Relaxed surfaces of La2Si2O7 (P-1)

Miller indices refer to the conventional cell with roughly a = 6.8 Å, b = 6.9 Å, c = 12.5 Å, alpha = 82.5°, beta = 88.0°, gamma = 89.0°. A slab's termination, or an adsorbate's site, needn't be the most stable one. Unless it was free, the lattice is the bulk crystal's, which may come from another functional.

A (-111) slab (24 La, 84 O and 24 Si atoms), relaxed in r2SCAN:
132
Lattice="9.7783 0 0 -3.5706 13.0284 0 0 0 29.993" pbc="T T F"
O 3.762 7.98 7.985
O 4.858 1.113 8.091
O 5.054 12.07 8.285
O 4.892 5.501 8.574
O -0.821 5.766 8.834
La 5.224 3.268 9.048
La -0.616 3.491 8.985
Si 3.969 6.746 9.013
La 4.268 9.986 8.964
O 0.452 1.175 9.13
Si 8.852 0.304 9.234
O 7.726 1.499 9.318
Si 4.69 0.189 9.39
O 2.535 5.998 9.517
O -0.323 12.483 9.572
O 2.205 11.992 9.816
Si -0.984 6.854 10.002
O 7.522 7.869 10.004
O 1.233 3.723 10.199
O 0.248 7.913 10.264
La -1.05 10.115 10.251
O 7.16 3.779 10.425
O 4.33 7.603 10.401
O 6.187 10.238 10.498
O 4.873 1.33 10.592
Si 2.395 4.777 10.588
O 3.709 3.849 10.819
O 5.208 12.711 10.828
La 2.151 1.293 10.893
O 3.179 9.998 11.074
Si 2.2 11.276 11.332
O -1.171 5.835 11.382
Si 6.102 11.52 11.54
O -2.115 12.005 11.629
Si 7.327 4.815 11.678
O 0.762 10.616 11.747
La 7.035 1.437 11.803
La 2.054 7.984 11.795
O 6.004 5.671 11.945
La 6.014 8.114 11.913
O 2.092 5.49 12.036
O 0.382 1.927 12.379
O -1.532 9.221 12.529
O 2.755 12.275 12.464
O 3.435 0.595 12.909
O 7.797 3.886 12.924
O 5.554 11.048 12.955
La 4.22 4.89 13.329
O 0.317 7.373 13.376
O 4.045 7.382 13.351
La 0.192 4.9 13.521
O 5.442 2.362 13.579
Si -0.982 8.247 13.723
La -0.808 11.51 13.678
O 8.187 1.002 13.922
Si -0.048 1.526 13.866
Si 3.986 1.718 13.909
O 2.953 2.962 14.018
O 7.524 7.212 14.017
O 2.598 9.271 14.447
O 0.91 0.344 14.53
La 3.887 11.552 14.57
Si 3.866 8.292 14.699
O 0.045 2.817 14.873
O 2.076 5.252 15
O 5.885 5.308 14.988
O -0.796 9.23 14.993
O 5.173 9.174 15.005
O 1.235 11.666 15.12
Si 7.192 6.191 15.294
La 7.171 2.931 15.423
O 3.941 1.11 15.463
O -1.317 5.212 15.546
O 3.534 7.27 15.976
O -1.673 11.521 15.975
O 6.443 0.452 16.071
Si -2.706 12.764 16.084
Si 1.328 12.956 16.127
La 2.089 2.973 16.315
Si 2.262 6.235 16.27
O 5.617 12.12 16.414
La 1.088 9.582 16.472
O 0.963 7.109 16.617
O 7.014 7.101 16.642
La 6.838 9.592 16.664
O 5.504 3.434 17.037
O 1.416 0.859 17.084
O 3.261 10.597 17.069
O 8.303 2.208 17.529
O 2.812 5.261 17.464
O 0.898 12.555 17.614
O 5.055 8.811 18.048
O -0.812 8.992 17.957
La 5.045 6.368 18.08
La 7.594 0.017 18.19
O 0.518 3.867 18.246
La -0.773 6.498 18.198
Si 3.732 9.667 18.315
O 3.395 2.478 18.364
Si 4.957 2.962 18.453
O 2.451 8.648 18.611
Si 8.859 3.206 18.661
O 7.88 4.484 18.919
La 2.7 0.161 19.1
O 5.851 1.771 19.165
O -2.429 10.633 19.174
O -0.022 0.124 19.401
Si -1.115 9.706 19.405
O 4.871 4.245 19.495
O 6.729 6.88 19.592
O 3.899 10.704 19.568
La 2.33 4.367 19.742
O 1.032 6.569 19.729
O 0.048 10.759 19.794
O 3.536 6.614 19.989
Si 2.264 7.628 19.991
O 8.853 2.49 20.177
O 1.603 2 20.421
O -1.255 8.485 20.476
Si 0.161 1.265 20.603
O 3.333 12.984 20.675
Si 5.777 1.15 20.759
O 4.399 0.279 20.863
La 5.835 11.214 20.945
La 6.791 4.497 21.029
Si 7.089 7.736 20.98
La 1.897 10.991 21.008
O 2.102 8.717 21.159
O 6.167 8.982 21.419
O 6.004 2.413 21.708
O -0.007 0.341 21.902
O 7.297 6.502 22.008

A (111) slab (24 La, 84 O and 24 Si atoms), relaxed in r2SCAN with the first 52 atoms held:
132
Lattice="9.5894 0 0 -3.9793 12.9094 0 0 0 30.1137" pbc="T T F"
O 6.74 3.727 12.437
La -0.429 7.642 12.375
O 1.106 1.161 12.522
La 5.307 7.841 12.458
O -0.096 5.047 12.89
O 3.86 2.481 12.975
La 1.313 11.276 12.954
La -2.54 11.475 13.037
O 5.912 0.868 13.617
La 3.139 4.756 13.624
O -0.587 9.891 13.731
O 5.441 9.817 13.837
O 8.614 2.072 13.926
O 3.607 11.761 13.859
Si 4.414 1.362 13.979
Si 0.592 1.604 13.973
O 7.239 7.112 13.978
O 3.516 0.01 14.113
O 1.182 7.211 14.153
O 2.838 9.361 14.184
O 3.854 6.945 14.38
La 7.815 4.4 14.473
Si 4.109 10.378 14.536
O 1.455 2.881 14.587
Si 2.528 7.834 14.751
O 0.653 0.34 14.99
O 5.191 4.528 15.124
Si -0.663 9.944 15.363
O 4.389 1.987 15.527
La 7.618 0.468 15.641
Si -2.244 7.4 15.577
O -1.989 10.833 15.734
O -0.973 8.416 15.93
O 2.328 4.858 16
O 0.683 10.566 15.961
Si 5.252 3.263 16.141
Si 1.43 3.506 16.134
O 4.215 10.666 16.135
O 6.819 2.796 16.187
O -1.742 6.016 16.254
O 6.014 7.96 16.277
O 2.452 7.887 16.383
La 2.705 0.112 16.489
O -0.068 4 16.496
O 1.984 2.386 17.139
La 4.404 6.302 17.077
La 0.552 6.501 17.159
O 1.96 12.73 17.223
O 4.738 3.707 17.592
O 8.694 1.141 17.676
La 6.147 9.936 17.656
La 2.294 10.135 17.739
O 5.678 2.334 7.856
O -0.784 4.067 8.32
La 6.062 0.141 8.642
La -3.511 12.724 8.816
O 4.015 11.536 8.867
O 1.003 2.106 9.087
La -1.611 6.179 9.069
O 0.706 11.313 9.074
Si -0.45 2.817 9.235
Si 5.256 3.038 9.214
O 6.369 8.075 9.204
O 2.721 0.096 9.256
O 8.161 1.485 9.317
O 3.763 3.651 9.31
O 2.389 8.012 9.333
O -1.924 10.549 9.371
O 6.24 4.268 9.821
Si -0.671 11.576 9.816
La 2.88 5.837 9.877
O -0.808 8.168 9.998
Si -2.195 9.021 10.001
O 5.336 1.81 10.348
O 0.421 5.817 10.425
Si 3.998 11.3 10.49
Si 2.508 8.673 10.787
La 2.811 1.922 10.856
O -0.502 3.334 10.853
O 3.798 9.746 10.949
O 5.418 11.927 11.001
O 2.756 12.224 11.034
O 7.144 6.142 11.334
Si 6.189 4.829 11.401
O -0.636 11.796 11.437
O 1.976 4.135 11.526
Si 0.403 4.566 11.461
O -2.544 9.253 11.592
O 1.267 9.322 11.581
O 3.062 7.382 11.664
La 7.445 1.527 11.811
O 4.697 5.345 11.754
La 7.988 3.34 18.303
O -1.197 10.395 18.449
O -2.832 12.432 18.36
O 0.598 8.455 18.533
O 4.409 8.524 18.521
O 3.868 0.733 18.587
Si 9.244 0.039 18.713
Si 5.441 0.302 18.653
O 2.501 5.981 18.677
O 4.31 11.635 18.779
O -0.891 5.553 19.08
O 6.036 5.85 19.113
O -1.933 8.031 19.165
O 6.346 1.534 19.26
La 3.033 2.945 19.258
Si -0.643 9.105 19.326
Si 7.456 6.477 19.624
O 1.444 11.96 19.689
O 0.508 3.058 19.766
Si 4.059 8.757 20.113
O 2.673 9.61 20.116
La -1.015 11.94 20.236
O 9.193 0.6 20.293
Si 2.535 6.202 20.297
O 3.789 7.228 20.743
O 2.081 1.216 20.803
O 7.272 3.383 20.797
O -0.524 9.765 20.781
Si 0.588 1.83 20.9
Si 6.294 2.05 20.878
O 3.123 4.772 20.857
O 5.086 9.702 20.909
O 4.841 2.762 21.026
O 1.158 6.464 21.04
La 3.476 11.598 21.044
O 7.439 6.241 21.247
La 5.376 5.053 21.298
La -0.218 4.726 21.471
O 6.628 0.801 21.793
O 0.166 2.534 22.258

A (01-1) slab (16 La, 56 O and 16 Si atoms), relaxed in r2SCAN:
88
Lattice="6.8205 0 0 -0.5061 15.0051 0 0 0 26.9643" pbc="T T F"
O 2.046 10.78 7.907
O 2.125 6.065 8.06
O 2.748 2.579 8.272
La 4.233 10.861 8.556
O -0.36 11.964 8.601
O 0.219 1.576 8.91
La 4.921 2.706 8.887
O 0.537 4.096 8.985
O 6.321 6.53 9.035
Si 0.879 10.952 9.016
Si 0.912 5.736 9.076
O 3.863 13.085 9.138
Si 1.422 2.665 9.191
La 3.931 6.611 9.311
O 3.477 8.896 9.657
O 0.199 9.651 9.695
La 6.055 14.104 9.821
O 1.559 14.413 9.808
Si 2.588 13.214 10.131
O 1.777 11.768 10.227
O 4.516 4.503 10.318
O 4.765 1.121 10.617
O 1.637 6.059 10.554
O 1.923 2.689 10.758
O 4.474 10.64 11.186
Si 3.667 9.181 11.253
La 0.283 8.123 11.51
O 6.111 12.729 11.728
O 3.049 13.447 11.661
Si 5.117 4.434 11.82
O 4.566 7.936 11.77
O 0.159 0.499 11.914
La 2.549 0.663 11.947
Si 5.69 1.432 11.938
O 6.054 3.053 11.898
O 2.303 9.404 12.062
O 6.107 5.629 12.241
Si 5.388 11.434 12.339
La 1.499 4.458 12.432
O 3.919 4.362 12.889
O -0.287 10.413 12.869
La 1.834 11.646 12.919
O 4.738 1.129 13.217
O 1.839 6.695 13.38
O 4.372 11.733 13.584
O 1.978 2.294 13.747
La 4.376 6.782 14.045
O 6.497 8.016 14.096
O 2.292 14.066 14.076
La 4.712 13.97 14.532
Si 0.822 6.995 14.626
O 0.104 12.799 14.723
O 3.907 9.024 14.902
Si 1.027 1.991 15.026
La 4.168 2.76 15.017
O 0.663 0.37 15.066
O 6.558 2.925 15.05
Si 1.094 13.994 15.144
O 0.1 5.699 15.236
O 1.644 10.492 15.194
O 3.161 4.981 15.303
La 5.927 10.305 15.454
Si 2.543 9.247 15.711
O 1.736 7.789 15.778
O 4.794 0.734 16.206
O 1.952 2.302 16.347
O 4.573 12.369 16.41
O 1.695 13.925 16.646
O 4.433 6.66 16.737
Si 3.622 5.214 16.833
La 0.156 4.325 17.143
O 4.651 4.016 17.156
O 6.012 8.778 17.27
O 2.734 9.533 17.308
La 2.279 11.817 17.653
Si 5.295 0.758 17.773
O 2.348 5.343 17.827
Si 5.332 7.476 17.948
O -0.11 11.898 17.93
Si 5.299 12.692 17.888
O 5.674 14.333 17.979
La 1.796 0.717 18.077
O 6.498 1.848 18.054
O 6.57 6.464 18.363
La 1.977 7.567 18.408
O 3.969 0.845 18.692
O 4.086 12.363 18.905
O 4.165 7.648 19.057
